Relaxed structures: P-3m1 Rb2PtC2(10-10) on Cmc21 Bi2SiO5(100)

1 cell of Rb2PtC2(10-10) on 1 of Bi2SiO5(100), with [0001] along [001]; the film is strained by +2.3% and +2.1% in the plane and −1.4% along its normal. The learned potential PET-MAD placed the film on the substrate, for up to three pairs of terminations. DFT then relaxed up to 6 Å on each side of the interface, with the rest of the substrate held and the rest of the film rigid, and the same atoms of each slab alone.

The interface (12 Bi, 10 C, 30 O, 5 Pt, 10 Rb and 6 Si atoms), relaxed in r2SCAN+rVV10:
73
Lattice="5.3101 0 0 0 5.467 0 0 0 60.48" pbc="T T F"
O 4.332 0.545 7.187
O 1.677 4.925 7.187
Bi 2.576 0.997 8.175
Bi 5.229 4.471 8.174
O 0.497 0.622 9.611
O 3.154 4.851 9.614
O 4.14 2.574 10.518
O 1.484 2.9 10.518
Si 0.269 1.761 10.73
Si 2.924 3.71 10.73
O 0.339 1.185 12.236
O 2.995 4.289 12.233
Bi 2.676 1.211 13.248
Bi 0.021 4.256 13.248
O 4.106 0.052 14.531
O 1.451 2.681 14.543
O 4.106 2.786 14.543
O 1.451 5.415 14.531
Bi 0.021 1.523 15.826
Bi 2.676 3.944 15.826
O 3.047 1.783 16.931
O 0.392 3.684 16.931
O 1.522 0.13 18.321
Si 2.939 0.979 18.321
Si 0.284 4.488 18.321
O 4.177 5.337 18.321
O 3.047 1.783 19.71
O 0.392 3.684 19.71
Bi 0.021 1.523 20.816
Bi 2.676 3.944 20.816
O 4.106 0.052 22.11
O 1.451 2.681 22.098
O 4.106 2.786 22.098
O 1.451 5.415 22.11
Bi 2.676 1.211 23.393
Bi 0.021 4.256 23.393
O 0.316 1.141 24.439
O 2.968 4.316 24.426
Si 0.249 1.758 25.924
Si 2.904 3.709 25.915
O 4.133 2.591 26.12
O 1.479 2.877 26.121
O 0.444 0.68 27.116
O 3.106 4.799 27.093
Bi 2.579 1.02 28.449
Bi 5.234 4.447 28.491
O 4.236 0.405 29.549
O 1.61 5.05 29.531
Rb 2.98 5.163 32.116
Pt 1.45 2.435 33.641
C 3.466 2.435 33.643
C 4.747 2.436 33.631
Rb 0.036 5.167 35.134
Rb 2.987 2.43 36.705
Pt 1.551 5.163 38.205
C 3.566 5.163 38.201
C 4.846 5.163 38.21
Rb 0.068 2.43 39.711
Rb 3.032 5.163 41.271
Pt 1.551 2.429 42.777
C 3.566 2.43 42.772
C 4.846 2.43 42.782
Rb 0.068 5.163 44.283
Rb 3.032 2.43 45.843
Pt 1.551 5.163 47.348
C 3.566 5.163 47.344
C 4.846 5.163 47.353
Rb 0.174 2.431 48.842
Rb 3.078 5.16 50.339
Pt 1.87 2.419 51.887
C 3.887 2.423 51.876
C 5.16 2.423 51.865
Rb 0.061 5.161 53.235

The strained slab of P-3m1 Rb2PtC2(10-10) alone (10 C, 5 Pt and 10 Rb atoms), relaxed in r2SCAN+rVV10:
25
Lattice="5.3101 0 0 0 5.467 0 0 0 34.56" pbc="T T F"
Rb 3.013 5.147 6.803
Pt 1.281 2.416 8.144
C 3.296 2.414 8.145
C 4.575 2.415 8.134
Rb 0.023 5.151 9.701
Rb 2.953 2.421 11.198
Pt 1.557 5.156 12.709
C 3.572 5.157 12.705
C 4.852 5.157 12.714
Rb 0.074 2.423 14.215
Rb 3.039 5.157 15.775
Pt 1.557 2.423 17.281
C 3.572 2.423 17.276
C 4.852 2.423 17.286
Rb 0.074 5.157 18.787
Rb 3.039 2.423 20.347
C 3.572 5.157 21.848
Pt 1.557 5.156 21.852
C 4.852 5.157 21.857
Rb 0.18 2.424 23.346
Rb 3.084 5.153 24.843
Pt 1.877 2.413 26.391
C 3.893 2.416 26.38
C 5.167 2.416 26.369
Rb 0.068 5.154 27.739
